Mn2Co4AlSn (R-3m)

Mn2Co4AlSn was derived from Mn2Co4AlGe (R-3m; itself a constructed crystal) by replacing Ge by Sn.

How was it computed?
Our DFT code relaxed the cell in r2SCAN, with our DFT code's soft PAW datasets, plane waves to 500 eV, Gaussian smearing of 0.1 eV. A copy was also relaxed with the hybrid HSE06 (our DFT code) and PBEsol (our DFT code).

Computing times, on virtual CPUs of a shared AMD EPYC server
Method | k-points | One run
r2SCAN (our DFT code) | 11×11×11 | 2.1 min on 2 CPUs
PBEsol (our DFT code) | 11×11×11 | 2.7 min on 1 CPU
r2SCAN (our DFT code, second run) | 11×11×11 | 72 s on 2 CPUs
HSE06 (our DFT code) | 9×9×9 | 72 s on 16 CPUs
RPA@PBEsol (VASP) | n/a | not given
PBEsol+DMFT (w2dynamics) | 10×10×10 | not given
One run is the wall time to compute the 8-atom cell from scratch, at fixed geometry with those k-points, plus any analysis of its bands, orbitals and charges, which differs between methods. The RPA's time for a cell covers about twenty starts of its program, on the primitive cell and several k-meshes, which count as one run. DMFT's k-points and times are for primitive cells, which can have fewer atoms, and one run covers its bands and all the iterations of its loop.

r2SCAN tends to overstate a metal's moments. The formation energy's elemental references include antiferromagnetic fcc Mn. HSE06 tends to make a metal's bands too wide and its moments too large, so a GGA is often nearer to measurement. Bulk Mn2Co4AlSn was computed with parallel spins. At its relaxed geometry under PBEsol, one antiparallel start ends about 60 meV per magnetic atom higher, and no other order was tried.

Where are the atoms?
The crystal is trigonal (R-3m). Its primitive cell in POSCAR format:
Mn2Co4AlSn
1.0
-2.0525 3.555 0
2.0525 3.555 0
2.0525 -1.185 -6.7349
Al Mn Co Sn
1 2 4 1
Direct
0 0 0
0.4936 0.2532 0.2404
0.5064 0.7468 0.7596
0.7571 0.1214 0.6357
0.2429 0.8786 0.3643
0.255 0.3725 0.8824
0.745 0.6275 0.1176
0 0.5 0.5

What is known of its stability?
At 0 K, PBEsol finds no imaginary vibration at the zone centre. The RPA's numerical error is about 5 meV per atom in a crystal with a clear gap and 15 in one without (40 in a magnetic metal), or at times three times that, so it doesn't resolve smaller differences. Its formation energies count from magnetic elements whose own energies can be 0.1 to 0.2 eV per atom off. In RPA@PBEsol (VASP), at the r2SCAN geometry and so with some strain energy, this crystal's formation energy from the elements is −0.210 eV/atom.

What does the calculation predict?
Property | Method and value
Formation energy (eV/atom) | r2SCAN gives −0.256, PBEsol gives −0.219
Spin moment per atom (μB) | r2SCAN gives 1.18, HSE06 gives 1.83, PBEsol gives 1.13
Volume per atom (Å³) | r2SCAN gives 12.29, PBEsol gives 12.00
Bulk modulus (GPa) | r2SCAN gives 178, PBEsol gives 203

It has no band gap in r2SCAN, and the states at the Fermi level are mainly Co d and Mn d. It has none in HSE06 either. Dynamical mean-field theory (PBEsol+DMFT in w2dynamics; U = 7.3 eV and J = 0.88 eV on Co d; U = 6 eV and J = 0.76 eV on Mn d) describes the paramagnet at 600 K. Such results depend on U and J. The paramagnet is a bad metal, in which d electrons of Mn scatter too strongly to form quasiparticles, so it has no mass enhancement. It has unscreened d moments of up to 3.4 μB.